Relaxed structures: Zr2NiAsP

One point defect at a time was put into Zr2NiAsP: P-on-As antisite; Ni-on-As antisite; Ni-on-Zr antisite. The perfect cell has 30 atoms. Its lattice was held, and the atoms relaxed.

Zr2NiAsP (P63/mmc), relaxed in r2SCAN+rVV10:
{"group": "P6_3/mmc", "cell": {"a": 3.786, "c": 13.371}, "sites": [["As", "2a", 0, 0, 0], ["Ni", "2b", 0, 0, 0.25], ["P", "2c", "1/3", "2/3", 0.25], ["Zr", "4f", "1/3", "2/3", 0.616]]}

A neutral P-on-As antisite in Zr2NiAsP (P63/mmc), 30-atom cell, relaxed in r2SCAN:
{"group": "P-31m", "cell": {"a": 6.57, "c": 13.425}, "sites": [["As", "1b", 0, 0, 0.5], ["As", "2c", "1/3", "2/3", 0], ["As", "2d", "1/3", "2/3", 0.5], ["Ni", "2e", 0, 0, 0.2512], ["Ni", "4h", "1/3", "2/3", 0.2472], ["P", "1a", 0, 0, 0], ["P", "6k", 0, 0.3339, 0.2487], ["Zr", "6k", 0, 0.3243, 0.8869], ["Zr", "6k", 0, 0.3339, 0.6168]]}

A neutral P-on-As antisite in Zr2NiAsP (P63/mmc), 30-atom cell, relaxed in PBEsol:
{"group": "P-31m", "cell": {"a": 6.55, "c": 13.168}, "sites": [["As", "1b", 0, 0, 0.5], ["As", "2c", "1/3", "2/3", 0], ["As", "2d", "1/3", "2/3", 0.5], ["Ni", "2e", 0, 0, 0.2519], ["Ni", "4h", "1/3", "2/3", 0.2465], ["P", "1a", 0, 0, 0], ["P", "6k", 0, 0.3339, 0.2487], ["Zr", "6k", 0, 0.3241, 0.8872], ["Zr", "6k", 0, 0.3345, 0.6165]]}

A neutral P-on-As antisite in Zr2NiAsP (P63/mmc), 30-atom cell, relaxed in r2SCAN+rVV10:
{"group": "P-31m", "cell": {"a": 6.557, "c": 13.371}, "sites": [["As", "1b", 0, 0, 0.5], ["As", "2c", "1/3", "2/3", 0], ["As", "2d", "1/3", "2/3", 0.5], ["Ni", "2e", 0, 0, 0.2513], ["Ni", "4h", "1/3", "2/3", 0.2472], ["P", "1a", 0, 0, 0], ["P", "6k", 0, 0.3339, 0.2488], ["Zr", "6k", 0, 0.3245, 0.8869], ["Zr", "6k", 0, 0.334, 0.6167]]}

A neutral Ni-on-As antisite in Zr2NiAsP (P63/mmc), 30-atom cell, relaxed in r2SCAN:
{"group": "P-31m", "cell": {"a": 6.57, "c": 13.425}, "sites": [["As", "1b", 0, 0, 0.5], ["As", "2c", "1/3", "2/3", 0], ["As", "2d", "1/3", "2/3", 0.5], ["Ni", "1a", 0, 0, 0], ["Ni", "2e", 0, 0, 0.2434], ["Ni", "4h", "1/3", "2/3", 0.2488], ["P", "6k", 0, 0.3343, 0.2484], ["Zr", "6k", 0, 0.328, 0.8866], ["Zr", "6k", 0, 0.332, 0.6173]]}

A neutral Ni-on-As antisite in Zr2NiAsP (P63/mmc), 30-atom cell, relaxed in PBEsol:
{"group": "P-31m", "cell": {"a": 6.55, "c": 13.168}, "sites": [["As", "1b", 0, 0, 0.5], ["As", "2c", "1/3", "2/3", 0], ["As", "2d", "1/3", "2/3", 0.5], ["Ni", "1a", 0, 0, 0], ["Ni", "2e", 0, 0, 0.2433], ["Ni", "4h", "1/3", "2/3", 0.2491], ["P", "6k", 0, 0.334, 0.2482], ["Zr", "6k", 0, 0.3306, 0.8857], ["Zr", "6k", 0, 0.3322, 0.6169]]}

A neutral Ni-on-As antisite in Zr2NiAsP (P63/mmc), 30-atom cell, relaxed in r2SCAN+rVV10:
{"group": "P-31m", "cell": {"a": 6.557, "c": 13.371}, "sites": [["As", "1b", 0, 0, 0.5], ["As", "2c", "1/3", "2/3", 0], ["As", "2d", "1/3", "2/3", 0.5], ["Ni", "1a", 0, 0, 0], ["Ni", "2e", 0, 0, 0.2434], ["Ni", "4h", "1/3", "2/3", 0.2487], ["P", "6k", 0, 0.3343, 0.2483], ["Zr", "6k", 0, 0.3281, 0.8866], ["Zr", "6k", 0, 0.3321, 0.6173]]}

A neutral Ni-on-Zr antisite in Zr2NiAsP (P63/mmc), 30-atom cell, relaxed in r2SCAN:
30
Lattice="0 6.5697 0 -5.6896 -3.2849 0 0 0 13.4245" pbc="T T T"
Zr -1.896 1.043 1.581
Zr -3.807 4.328 1.581
Zr -0.006 4.322 1.59
Ni -3.798 -0.055 3.358
P -3.802 2.134 3.382
P -0.006 2.138 3.384
Ni -1.904 3.229 3.358
P -1.901 5.419 3.382
Ni -0.006 6.514 3.387
Zr -1.928 1.033 5.166
Zr -3.775 4.318 5.166
Zr -0.006 4.326 5.197
As -3.863 -0.114 6.792
As -0.006 0.087 6.774
As -1.839 3.171 6.792
Zr -3.838 2.179 8.246
Ni -0.006 3.377 8.21
Zr -1.864 5.464 8.246
Ni -3.828 -0.046 9.935
Ni -1.875 3.239 9.935
Ni -0.006 0.009 10.005
P -1.928 1.057 10.099
P -3.775 4.342 10.099
P -0.006 4.393 10.148
Zr -3.78 2.162 11.823
Zr -0.006 2.161 11.793
Zr -1.922 5.447 11.823
As -3.807 -0.041 13.414
As -1.895 3.244 13.414
As -0.006 6.527 13.405

A neutral Ni-on-Zr antisite in Zr2NiAsP (P63/mmc), 30-atom cell, relaxed in PBEsol:
30
Lattice="0 6.5499 0 -5.6723 -3.2749 0 0 0 13.1682" pbc="T T T"
Zr -1.894 1.042 1.547
Zr -3.792 4.317 1.547
Zr -0.006 4.31 1.557
Ni -3.788 -0.056 3.312
P -3.79 2.126 3.319
P -0.006 2.133 3.329
Ni -1.898 3.219 3.312
P -1.896 5.401 3.319
Ni -0.006 6.496 3.333
Zr -1.917 1.014 5.078
Zr -3.768 4.289 5.078
Zr -0.006 4.347 5.117
As -3.863 -0.127 6.655
As -0.006 0.136 6.729
As -1.823 3.148 6.655
Zr -3.796 2.147 8.079
Ni -0.006 3.339 8.058
Zr -1.889 5.422 8.079
Ni -0.006 0.032 9.688
Ni -3.821 -0.047 9.754
Ni -1.864 3.228 9.754
P -1.924 1.055 9.889
P -3.761 4.33 9.889
P -0.006 4.398 9.961
Zr -0.006 2.138 11.571
Zr -3.786 2.166 11.593
Zr -1.899 5.441 11.593
As -3.797 -0.039 13.152
As -1.888 3.236 13.152
As -0.006 6.509 13.156

A neutral Ni-on-Zr antisite in Zr2NiAsP (P63/mmc), 30-atom cell, relaxed in r2SCAN+rVV10:
30
Lattice="0 6.5571 0 -5.6786 -3.2785 0 0 0 13.3715" pbc="T T T"
Zr -1.893 1.042 1.575
Zr -3.798 4.32 1.575
Zr -0.006 4.316 1.583
Ni -3.791 -0.055 3.348
Ni -1.9 3.223 3.348
P -3.794 2.13 3.37
P -0.006 2.134 3.374
P -1.897 5.408 3.37
Ni -0.006 6.502 3.376
Zr -1.925 1.027 5.149
Zr -3.767 4.306 5.149
Zr -0.006 4.326 5.181
As -3.86 -0.118 6.766
As -0.006 0.098 6.766
As -1.832 3.161 6.766
Zr -3.824 2.168 8.212
Ni -0.006 3.351 8.184
Zr -1.867 5.447 8.212
Ni -3.821 -0.046 9.895
Ni -0.006 0.015 9.933
Ni -1.87 3.233 9.895
P -1.924 1.056 10.054
P -3.767 4.335 10.054
P -0.006 4.389 10.109
Zr -0.006 2.154 11.745
Zr -3.777 2.161 11.775
Zr -1.914 5.44 11.775
As -3.8 -0.04 13.36
As -1.891 3.238 13.36
As -0.006 6.517 13.353
